Relaxed structures: P4/mmm NbIr(101) on Fm-3m LaSb(100)

5 cells of NbIr(101) on 3 of LaSb(100), with [10-1] along [011]; the film is strained by −2.8% and −3.6% in the plane and +2.9% along its normal. The learned potential PET-MAD placed the film on the substrate, for up to three pairs of terminations. DFT then relaxed up to 6 Å on each side of the interface, with the rest of the substrate held and the rest of the film rigid, and the same atoms of each slab alone.

The interface (30 Ir, 12 La, 30 Nb and 12 Sb atoms), relaxed in r2SCAN+rVV10:
84
Lattice="4.6235 0 0 0 13.8706 0 0 0 38.4" pbc="T T F"
Sb 4.62 0.015 6.914
Sb 4.62 4.638 6.914
Sb 4.62 9.261 6.914
La 2.312 2.329 7.075
La 2.312 6.953 7.075
La 2.312 11.577 7.075
La 0.005 0.013 10.203
Sb 2.307 2.323 10.233
La 0.005 4.637 10.203
Sb 2.307 6.946 10.233
La 0.005 9.26 10.203
Sb 2.307 11.57 10.233
La 2.318 6.944 13.421
Sb 0.005 0.009 13.517
La 2.318 2.331 13.486
Sb 0.005 4.627 13.474
Sb 0.005 9.261 13.474
La 2.318 11.557 13.486
Sb 2.326 6.941 16.551
La 0.006 0.006 16.825
Sb 2.325 2.402 16.755
La 0.012 4.7 16.787
La 0.012 9.183 16.786
Sb 2.325 11.481 16.755
Nb 2.318 1.393 19.442
Nb 2.322 6.943 19.353
Nb 2.318 12.492 19.443
Nb 2.323 4.12 19.464
Nb 2.323 9.765 19.464
Ir 0.007 0.007 19.806
Ir 0.014 2.775 19.835
Ir 0.011 5.542 19.777
Ir 0.011 8.344 19.777
Ir 0.014 11.11 19.836
Ir 2.333 2.78 21.816
Ir 2.339 5.566 21.801
Ir 2.339 8.319 21.801
Ir 2.333 11.105 21.816
Ir 2.335 0.007 21.853
Nb 0.027 1.407 22.121
Nb 0.031 4.181 22.096
Nb 0.033 6.943 22.093
Nb 0.031 9.704 22.096
Nb 0.028 12.478 22.121
Ir 0.707 0.007 24.346
Nb 3.019 1.394 24.346
Ir 0.707 2.781 24.346
Nb 3.019 4.168 24.346
Ir 0.707 5.555 24.346
Nb 3.019 6.942 24.346
Ir 0.707 8.329 24.346
Nb 3.019 9.716 24.346
Ir 0.707 11.104 24.346
Nb 3.019 12.491 24.346
Ir 3.696 0.007 26.705
Nb 1.384 1.394 26.705
Ir 3.696 2.781 26.705
Nb 1.384 4.168 26.705
Ir 3.696 5.555 26.705
Nb 1.384 6.942 26.705
Ir 3.696 8.329 26.705
Nb 1.384 9.716 26.705
Ir 3.696 11.104 26.705
Nb 1.384 12.491 26.705
Nb 4.376 1.388 28.987
Nb 4.376 4.162 28.987
Nb 4.376 6.936 28.987
Nb 4.376 9.71 28.987
Nb 4.376 12.485 28.987
Ir 2.086 0.003 29.229
Ir 2.086 2.777 29.229
Ir 2.086 5.551 29.229
Ir 2.086 8.325 29.229
Ir 2.086 11.099 29.229
Ir 4.37 0.001 31.286
Ir 4.37 2.776 31.286
Ir 4.37 5.55 31.286
Ir 4.37 8.324 31.286
Ir 4.37 11.098 31.286
Nb 2.059 1.389 31.512
Nb 2.059 4.163 31.512
Nb 2.059 6.937 31.512
Nb 2.059 9.711 31.512
Nb 2.059 12.485 31.512

The strained slab of P4/mmm NbIr(101) alone (30 Ir and 30 Nb atoms), relaxed in r2SCAN+rVV10:
60
Lattice="4.6235 0 0 0 13.8706 0 0 0 25.6" pbc="T T F"
Nb 2.303 1.395 6.748
Nb 2.303 4.169 6.748
Nb 2.303 6.943 6.748
Nb 2.303 9.718 6.748
Nb 2.303 12.492 6.748
Ir 4.619 0.008 7.069
Ir 4.619 2.782 7.069
Ir 4.619 5.556 7.069
Ir 4.619 8.331 7.069
Ir 4.619 11.105 7.069
Ir 2.304 0.008 9.072
Ir 2.304 2.782 9.072
Ir 2.304 5.556 9.072
Ir 2.304 8.331 9.072
Ir 2.304 11.105 9.072
Nb 4.618 1.395 9.366
Nb 4.618 4.169 9.366
Nb 4.618 6.944 9.365
Nb 4.618 9.718 9.365
Nb 4.618 12.492 9.365
Ir 0.677 0.008 11.62
Nb 2.989 1.395 11.62
Ir 0.677 2.782 11.62
Nb 2.989 4.169 11.62
Ir 0.677 5.556 11.62
Nb 2.989 6.943 11.62
Ir 0.677 8.33 11.62
Nb 2.989 9.717 11.62
Ir 0.677 11.105 11.62
Nb 2.989 12.492 11.62
Ir 3.666 0.008 13.98
Nb 1.354 1.395 13.98
Ir 3.666 2.782 13.98
Nb 1.354 4.169 13.98
Ir 3.666 5.556 13.98
Nb 1.354 6.943 13.98
Ir 3.666 8.33 13.98
Nb 1.354 9.717 13.98
Ir 3.666 11.105 13.98
Nb 1.354 12.492 13.98
Nb 4.346 1.389 16.262
Nb 4.346 4.163 16.262
Nb 4.346 6.937 16.262
Nb 4.346 9.711 16.262
Nb 4.346 12.486 16.262
Ir 2.056 0.004 16.503
Ir 2.056 2.778 16.503
Ir 2.056 5.552 16.503
Ir 2.056 8.326 16.503
Ir 2.056 11.1 16.503
Ir 4.34 0.003 18.561
Ir 4.34 2.777 18.561
Ir 4.34 5.551 18.561
Ir 4.34 8.325 18.561
Ir 4.34 11.099 18.561
Nb 2.03 1.39 18.786
Nb 2.03 4.164 18.786
Nb 2.03 6.938 18.786
Nb 2.03 9.712 18.786
Nb 2.03 12.486 18.786
